Relaxed structures: amorphous As5Se68S27

A learned potential made each cell by melting and quenching, and DFT then relaxed it at 0 K.

A cell of the glass, with its volume free (As4S27Se67), relaxed in r2SCAN+rVV10:
98
Lattice="14.3659 0 0 0 14.3659 0 0 0 14.3659" pbc="T T T"
S 5.537 4.608 0.4
Se 2.354 2.31 0.573
Se 3.861 8.547 0.778
Se 7.491 5.525 0.902
Se 7.825 13.403 0.867
Se 14.18 12.907 1.311
Se 8.718 3.578 1.436
Se 9.721 0.328 1.522
Se 8.591 11.326 1.554
Se 4.028 5.268 1.884
Se 5.322 11.441 2.085
Se 0.568 7.472 2.152
Se 12.034 9.742 2.223
Se 0.077 9.758 2.154
Se 3.191 12.416 2.332
Se 13.427 3.327 2.458
S 4.991 9.286 2.513
Se 7.186 2.662 2.999
Se 13.002 14.084 3.035
Se 3.911 3.69 3.64
Se 11.417 7.962 3.614
Se 14.327 1.484 3.7
S 13.049 4.868 3.973
Se 1.976 7.23 4.01
S 3.038 12.896 4.476
As 8.772 1.733 4.564
Se 9.881 12.681 4.62
Se 7.872 13.867 4.739
S 11.204 4.579 4.797
As 6.905 5.537 4.786
Se 8.054 8.92 4.833
Se 13.563 11.574 5.27
Se 4.644 4.996 5.473
Se 10.326 8.86 5.496
Se 2.43 11.037 5.496
S 0.747 6.948 5.837
Se 2.766 1.435 5.912
Se 4.47 9.942 5.968
S 7.08 7.415 6.106
S 7.584 2.457 6.366
S 8.136 4.409 6.386
Se 11.625 3.394 6.649
Se 1.602 3.336 6.693
S 10.623 12.744 6.747
Se 14.03 13.352 6.655
Se 13.296 9.747 6.795
S 11.894 14.266 6.92
S 0.86 8.658 6.952
S 4.057 0.915 7.617
Se 7.661 12.005 7.891
S 4.723 10.19 8.146
Se 0.12 2.307 8.203
Se 8.696 9.995 8.435
Se 11.371 4.796 8.457
S 5.539 11.981 8.636
Se 13.497 5.92 8.713
S 4.274 6.732 8.656
Se 2.726 14.219 9.03
Se 7.726 1.009 9.384
Se 3.418 4.804 9.476
S 7.622 5.991 9.522
S 12.73 7.795 9.516
Se 6.204 2.723 9.612
Se 11.875 11.565 9.562
Se 1.542 1.646 9.985
Se 5.929 7.327 9.954
Se 10.144 10.178 10.322
S 11.523 13.479 10.649
Se 0.89 10.814 10.72
Se 7.372 4.329 10.942
Se 2.486 9.217 10.879
S 10.947 2.378 11.153
Se 12.917 3.575 11.285
Se 6.16 10.632 11.462
Se 7.576 14.3 11.595
As 12.76 7.12 11.708
Se 3.353 5.027 11.785
Se 13.29 13.784 11.86
Se 10.653 5.976 12.048
S 1.445 6.135 12.109
Se 9.007 7.655 12.198
Se 4.572 1.613 12.253
S 1.664 12.379 12.358
Se 5.055 12.46 12.407
S 1.872 8.014 12.708
Se 12.29 9.223 12.747
S 6.742 1.555 12.767
Se 9.87 2.716 12.984
S 6.808 9.535 13.274
S 3.187 11.536 13.289
Se 13.429 3.596 13.53
Se 5.516 7.798 13.619
Se 9.729 10.909 13.859
Se 12.651 12.557 13.938
Se 10.9 0.711 13.958
As 10.326 8.573 14.02
S 3.63 0.76 14.099
Se 0.187 1.621 14.217

A cell of the glass, with its volume free (As6S27Se69), relaxed in r2SCAN+rVV10:
102
Lattice="14.5942 0 0 0 14.5942 0 0 0 14.5942" pbc="T T T"
Se 11.647 6.076 0.233
S 13.457 11.849 0.465
S 5.564 0.8 0.752
Se 8.758 3.321 0.799
Se 14.035 0.614 0.916
Se 9.488 9.802 0.94
As 13.918 6.635 1.007
Se 5.1 13.262 1.016
Se 10.878 14.065 1.101
Se 1.697 0.077 1.277
S 3.251 5.287 1.352
Se 0.088 4.407 1.467
Se 2.603 7.422 1.546
Se 12.902 10.094 1.65
S 8.622 5.262 1.823
Se 8.682 14.211 1.856
Se 1.775 10.508 1.972
S 2.417 1.933 2.251
As 6.456 5.283 2.596
Se 9.199 8.399 2.808
Se 8.157 12.192 3.053
Se 14.495 10.774 3.315
S 13.914 4.417 3.544
Se 11.361 7.701 3.513
S 10.672 3.151 3.842
Se 2.789 7.815 3.874
Se 6.682 3.297 3.981
Se 6.183 8.8 4.246
Se 11.007 1.063 4.41
Se 1.826 1.812 4.363
Se 6.727 13.256 4.493
Se 6.535 6.498 4.704
Se 0.654 7.314 4.704
S 0.801 5.089 4.77
As 10.884 9.397 5.202
Se 13.154 0.949 5.399
Se 4.773 3.567 5.369
Se 3.84 1.415 5.519
Se 9.905 4.375 5.521
Se 11.687 5.745 6.224
Se 7.344 9.623 6.199
S 8.191 13.667 6.171
Se 1.05 10.929 6.271
Se 9.166 8.219 6.459
Se 4.161 11.062 6.455
Se 13.303 11.227 6.508
S 8.21 1.038 6.58
Se 12.544 9.012 6.894
Se 4.123 6.639 7.245
S 3.526 13.023 7.213
Se 6.778 4.422 7.549
Se 12.681 14.563 7.466
S 2.628 8.137 7.625
Se 6.274 0.825 7.852
Se 1.178 3.754 7.873
As 1.541 12.409 8.122
S 12.179 5.052 8.319
Se 10.074 12.315 8.463
Se 14.282 5.501 8.575
As 4.069 9.658 8.567
Se 8.682 5.086 8.79
Se 6.007 2.765 9.116
Se 6.306 12.268 9.131
Se 12.693 1.558 9.224
S 1.285 0.776 9.403
Se 10.519 2.321 9.521
Se 4.533 5.879 9.57
Se 8.298 11.176 9.596
S 1.968 2.774 9.661
Se 10.107 8.332 9.804
Se 2.492 10.949 9.794
S 13.063 11.076 9.889
S 4.661 0.376 10.054
Se 11.637 12.82 10.109
Se 9.186 0.679 10.605
Se 7.865 8.157 10.552
As 7.544 5.787 10.771
Se 3.501 7.406 10.833
S 5.845 13.62 10.89
S 1.423 14.408 11.183
S 11.4 7.862 11.542
S 13.496 10.414 11.754
S 12.87 4.508 12.019
Se 14.015 14.2 12.148
Se 9.342 5.174 12.243
Se 0.434 4.815 12.514
Se 3.806 4.545 12.597
S 11.785 9.597 12.559
Se 9.51 0.78 12.899
S 5.953 10.843 13.008
Se 5.102 1.235 13.246
Se 7.851 3.589 13.244
Se 3.065 2.422 13.259
S 13.879 1.384 13.462
Se 0.44 6.96 13.458
Se 10.712 13.32 13.473
Se 8.494 8.656 13.743
S 11.97 4.128 13.808
S 6.332 9.061 13.969
Se 6.88 12.393 14.246
Se 0.986 11.57 14.523
Se 4.966 5.228 14.569

A cell of the glass, with its volume free (As4S27Se67), relaxed in r2SCAN+rVV10:
98
Lattice="14.2613 0 0 0 14.2613 0 0 0 14.2613" pbc="T T T"
S 13.913 5.657 0.087
S 9.69 3.943 0.269
Se 11.844 13.441 0.282
Se 13.284 8.922 0.398
Se 13.603 3.606 0.615
S 6.93 5.657 0.81
Se 9.921 8.329 0.977
Se 5.657 12.388 1.126
As 11.386 10.236 1.164
Se 7.935 9.536 1.345
As 9.09 0.941 1.906
Se 4.544 8.745 2.219
Se 0.213 13.932 2.247
Se 5.758 4.566 2.359
Se 1.433 10.804 2.399
Se 9.041 12.807 2.462
Se 3.802 0.999 2.668
Se 12.466 3.463 2.696
Se 2.339 8.626 2.847
Se 4.681 13.069 3.117
Se 7.087 1.395 3.17
Se 13.505 7.501 3.37
S 7.297 3.557 3.564
Se 1.726 0.888 3.702
Se 5.75 9.856 4.037
Se 13.31 12.908 3.997
Se 12.614 9.49 4.159
Se 14.094 4.109 4.297
S 8.223 6.562 4.439
S 8.965 8.44 4.498
As 0.367 10.907 4.526
Se 9.727 12.434 4.658
S 10.158 1.954 5.239
Se 3.507 3.258 5.16
Se 13.209 6.028 5.27
S 2.589 6.553 5.423
Se 6.194 6.591 5.432
Se 4.179 10.631 5.526
S 10.774 3.875 5.553
S 7.671 11.965 5.595
Se 4.944 0.214 6.392
Se 5.401 2.432 6.398
Se 2.357 4.629 6.624
S 9.183 4.663 6.623
S 2.063 8.013 6.696
Se 8.986 8.668 6.751
Se 8.976 1.48 7.223
Se 2.129 12.539 7.236
Se 12.507 12.964 7.216
Se 3.919 9.069 7.329
Se 10.685 10.129 7.266
Se 14.042 0.458 7.509
Se 6.297 5.734 7.619
Se 12.663 8.897 7.568
Se 7.523 12.614 7.628
Se 12.624 2.264 7.927
S 9.424 3.388 8.211
Se 3.54 14.166 8.507
Se 2.346 1.777 8.847
S 6.647 7.551 8.865
Se 1.511 11.019 8.91
Se 0.03 5.248 9.225
Se 7.961 10.814 9.327
Se 12.058 6.045 9.37
Se 12.3 12.158 9.452
S 12.359 8.188 9.651
Se 7.253 0.902 9.751
S 8.439 7.49 9.864
S 0.129 12.248 10.128
Se 12.414 2.388 10.228
Se 3.642 4.142 10.328
Se 3.588 7.574 10.498
S 6.878 2.836 10.664
Se 9.394 0.174 10.836
Se 4.79 11.459 10.81
Se 0.086 3.636 10.907
Se 1.36 8.038 10.944
S 7.037 11.93 10.892
As 4.732 2.239 11.275
S 7.999 6.969 11.806
Se 4.221 5.837 11.935
S 4.099 12.826 12.362
Se 0.878 0.001 12.527
Se 6.5 8.44 12.529
S 9.399 1.376 12.59
Se 1.825 9.708 12.639
Se 10.885 4.505 12.713
Se 12.821 0.434 12.817
Se 13.947 10.478 12.949
Se 11.946 6.457 13.391
Se 10.843 11.578 13.434
S 4.761 2.813 13.497
S 7.562 10.112 13.491
Se 2.604 2.967 13.913
S 7.742 4.174 13.926
Se 7.997 0.391 14.08
S 3.965 11.704 14.086
S 1.988 0.841 14.235

A cell of the glass, with its volume free (As6S27Se69), relaxed in r2SCAN+rVV10:
102
Lattice="14.4793 0 0 0 14.4793 0 0 0 14.4793" pbc="T T T"
Se 8.881 8.513 0.139
S 5.726 4.342 0.301
Se 10.156 0.645 0.517
Se 14.136 14.183 0.757
Se 1.51 3.89 0.972
As 11.583 2.379 1.467
Se 9.513 11.678 1.489
Se 2.723 5.796 1.813
Se 11.445 10.366 1.809
Se 0.158 12.273 1.972
As 4.975 3.33 2.233
S 9.849 3.63 2.208
S 3.845 9.539 2.527
Se 5.937 0.019 2.642
Se 13.018 5.329 2.559
Se 7.764 10.599 2.595
S 6.201 6.795 2.718
S 6.775 2.016 2.816
S 9.751 6.858 2.794
Se 0.716 2.815 2.919
Se 2.044 0.922 3.183
Se 1.821 9.139 3.204
Se 12.774 11.639 3.271
S 12.126 1.21 3.364
As 10.868 5.055 3.644
Se 10.324 14.43 3.638
Se 5.872 4.958 3.882
Se 5.277 8.463 3.851
S 9.024 7.701 4.504
Se 14.023 5.9 4.616
Se 7.355 11.891 4.598
Se 3.628 1.675 4.836
Se 4.955 14.26 4.83
Se 13.638 8.182 4.859
S 10.205 9.283 5.024
Se 1.608 10.78 4.991
Se 8.93 0.818 5.316
Se 3.721 10.695 5.942
Se 0.533 14.319 6.149
S 6.723 10.546 6.24
Se 2.93 5.362 6.261
Se 11.813 8.547 6.326
Se 12.02 2.143 6.441
Se 8.778 4.946 6.385
Se 14.423 2.045 6.617
Se 9.079 13.436 6.772
S 3.819 8.875 7.196
Se 4.023 3.712 7.498
As 10.957 5.187 7.479
S 8.085 8.038 7.649
Se 7.624 3.41 7.715
Se 13.433 11.481 7.681
Se 1.642 6.382 7.95
Se 8.023 10.339 8.004
Se 0.316 9.6 8.052
Se 0.489 13.208 8.233
Se 14.228 5.051 8.333
Se 11.175 2.998 8.458
S 3.456 0.653 8.56
Se 5.862 4.641 8.629
Se 3.731 12.996 8.77
S 9.497 14.25 8.778
Se 3.447 9.55 9.313
Se 6.13 12.913 9.305
Se 11.596 13.985 9.303
S 8.39 7.065 9.359
Se 10.553 6.516 9.494
Se 6.49 0.724 9.65
Se 0.412 3.292 9.746
Se 14.032 8.778 10.126
Se 11.673 11.841 10.348
Se 5.436 8.925 10.416
Se 4.412 1.344 10.483
S 9.36 3.354 11.335
Se 9.137 10.115 11.251
Se 4.997 6.898 11.533
As 0.191 10.633 11.509
S 9.322 1.3 11.64
S 0.72 4.331 11.721
S 1.698 0.354 11.759
Se 13.969 0.358 11.859
Se 7.314 3.95 11.886
S 10.183 11.984 11.988
S 2.554 3.704 12.278
Se 2.239 9.687 12.366
S 12.265 6.508 12.523
S 5.54 12.383 12.578
S 10.848 0.818 12.863
Se 7.677 9.7 12.997
Se 13.139 10.008 13.311
S 13.531 13.233 13.27
Se 2.197 1.779 13.392
Se 7.065 13.684 13.394
S 8.864 6.485 13.641
Se 5.735 1.181 13.739
Se 13.64 7.767 13.71
Se 4.71 7.582 13.763
Se 10.841 5.637 13.99
Se 2.59 11.439 13.997
As 7.355 2.942 14.111
S 4.729 11.411 14.269
Se 2.467 7.252 14.447

A cell of the glass, with its volume free (As4S27Se67), relaxed in r2SCAN+rVV10:
98
Lattice="14.3442 0 0 0 14.3442 0 0 0 14.3442" pbc="T T T"
S 9.993 2.012 0.235
Se 11.575 12.671 0.257
Se 3.26 7.943 0.423
Se 11.962 1.37 1.057
Se 5.482 4 1.07
Se 8.535 8.71 1.29
S 13.012 3.31 1.46
Se 0.983 12.312 1.591
S 8.661 1.93 1.744
Se 8.415 13.991 1.701
Se 11.864 9.955 2.039
Se 3.69 9.029 2.439
Se 11.754 7.667 2.543
Se 5.095 13.323 2.647
S 0.987 6.435 2.824
S 12.028 4.34 2.887
Se 8.338 5.305 3.034
Se 9.95 11.032 2.951
S 6.517 6.571 3.143
Se 13.586 12.735 3.111
Se 5.498 3.138 3.222
Se 3.232 2.309 3.326
Se 7.247 8.649 3.259
Se 7.325 13.391 3.61
As 13.595 7.187 4.129
As 2.273 7.854 4.076
Se 0.333 9.325 4.329
Se 14.065 0.274 4.421
Se 3.702 13.257 4.441
Se 10.539 12.323 4.813
Se 12.524 3.487 4.932
Se 9.527 5.782 4.972
S 3.465 1.135 5.093
Se 0.435 3.653 5.251
S 4.468 5.871 5.516
Se 4.478 9.523 5.503
S 10.143 9.082 6.065
S 0.885 13.664 6.079
Se 5.482 7.669 6.437
S 8.966 4.25 6.49
Se 0.877 5.698 6.514
Se 9.433 11.088 6.569
Se 13.943 11.978 6.65
S 12.1 9.032 6.65
Se 3.077 5.041 7.02
Se 5.705 12.404 7.144
S 11.102 0.717 7.249
Se 6.62 1.476 7.221
Se 7.305 5.039 7.639
Se 3.24 10.508 7.653
Se 1.42 9.123 7.838
S 5.082 0.042 7.867
Se 12.775 1.648 8.269
S 12.168 3.873 8.309
Se 12.312 7.536 8.309
Se 7.318 9.647 8.604
Se 9.621 14.224 8.698
Se 13.241 12.632 8.776
S 2.214 2.056 9.049
S 6.787 11.667 9.004
Se 8.084 1.602 9.059
S 8.283 6.507 9.075
Se 2.361 12.528 9.098
Se 13.588 4.628 9.729
Se 4.025 3.101 9.762
S 1.923 8.136 9.931
S 11.139 8.223 10.018
S 0.589 11.718 9.966
Se 6.51 6.794 10.232
Se 3.159 5.202 10.416
Se 1.645 0.772 10.729
S 3.536 8.989 10.688
Se 12.334 9.658 11.218
Se 10.908 11.567 11.247
Se 5.067 13.457 11.42
Se 12.56 0.122 11.564
Se 6.503 4.702 11.67
Se 12.191 4.697 11.705
Se 8.734 4.194 11.758
Se 14.19 1.74 11.986
Se 2.879 10.557 12.205
S 12.971 6.601 12.414
Se 6.853 9.716 12.364
Se 7.205 13.182 12.423
Se 3.291 5.327 12.759
Se 9.354 7.414 12.849
As 13.381 12.657 12.979
S 3.863 1.663 13.285
S 10.094 11.574 13.271
S 3.936 13.996 13.251
S 9.513 5.324 13.523
Se 1.626 9.179 13.588
Se 1.303 4.5 13.725
As 7.189 7.824 13.846
Se 6.681 11.506 13.929
Se 5.931 2.206 13.996
Se 14.176 6.231 14.25
Se 0.588 13.956 14.293

A cell of the glass, with its volume free (As6S27Se69), relaxed in r2SCAN+rVV10:
102
Lattice="14.5091 0 0 0 14.5091 0 0 0 14.5091" pbc="T T T"
As 2.873 1.265 0.187
Se 7.973 0.082 0.379
Se 0.904 2.592 0.485
S 10.657 7.179 0.776
Se 12.043 3.872 0.866
As 7.152 8.975 0.858
Se 2.038 12.901 0.86
Se 13.877 0.895 1.019
Se 6.742 4.662 1.205
Se 10.286 12.373 1.181
Se 10.445 2.181 1.33
Se 4.406 4.513 1.356
Se 6.006 10.783 1.987
Se 4.931 13.871 1.988
As 9.816 10.222 2.222
S 3.711 1.197 2.293
S 6.97 0.134 2.361
S 1.292 6.039 2.391
Se 13.32 11.355 2.416
Se 9.303 6.807 2.457
Se 11.918 13.21 2.659
Se 14.266 7.671 2.802
Se 9.354 2.828 3.265
Se 11.891 9.845 3.468
S 0.877 4.676 3.84
Se 11.05 6.078 3.981
Se 4.631 7.291 4.017
Se 13.895 1.168 4.139
Se 6.85 10.127 4.141
S 8.945 10.851 4.197
S 3.096 12.291 4.517
Se 6.75 4.473 4.799
Se 6.808 6.865 4.832
Se 0.252 8.399 4.943
Se 1.039 13.009 4.85
Se 10.517 1.919 5.143
Se 12.617 2.931 5.103
Se 2.747 4.427 5.055
S 5.736 0.641 5.438
As 1.413 0.808 5.44
Se 3.281 6.574 5.791
Se 9.911 6.153 5.987
Se 13.729 6.669 6.24
S 7.569 0.768 6.326
Se 8.416 13.231 6.416
Se 4.066 12.139 6.488
S 10.457 8.174 6.711
S 7.087 3.787 6.821
Se 12.135 11.9 6.954
Se 4.324 14.448 6.995
S 0.432 0.821 7.533
Se 5.054 3.516 7.767
Se 12.394 7.748 7.796
Se 0.003 10.779 7.791
S 7.468 10.327 7.975
S 10.642 11.018 8.106
S 11.038 0.75 8.304
As 7.302 12.53 8.414
Se 2.22 9.584 8.534
S 1.453 13.899 8.605
Se 7.71 7.048 8.726
Se 5.378 9.913 8.671
Se 1.664 4.063 8.77
S 2.015 6.205 8.752
S 9.608 2.048 8.961
S 0.18 12.445 9.222
S 5.607 6.67 9.337
S 8.016 0.935 9.703
Se 5.502 4.523 9.826
Se 11.584 4.902 9.91
Se 0.201 6.838 9.942
S 12.175 0.395 9.992
Se 9.146 12.151 10.051
S 13.464 1.965 10.186
As 1.091 9.032 10.533
Se 9.313 4.698 10.631
S 8.776 6.82 10.645
Se 4.602 0.931 10.724
Se 12.175 9.565 10.953
Se 5.298 10.686 10.998
Se 2.304 1.526 11.203
Se 2.01 3.794 11.159
Se 8.839 14.169 11.281
Se 12.61 3.531 11.507
S 6.852 9.172 11.673
Se 2.93 8.361 12
Se 12.479 7.618 12.252
Se 14.054 13.706 12.398
Se 11.636 11.069 12.683
Se 5.268 0.081 12.776
Se 8.064 10.025 13.234
Se 1.592 6.921 13.306
S 13.626 11.773 13.345
S 12.841 0.592 13.592
Se 6.792 1.713 13.688
Se 2.754 11.585 13.682
Se 6.81 6.076 13.792
Se 5.047 11.437 13.752
Se 3.796 3.477 13.885
Se 14.152 8.097 13.874
Se 10.706 5.312 14.094
Se 5.328 7.756 14.46
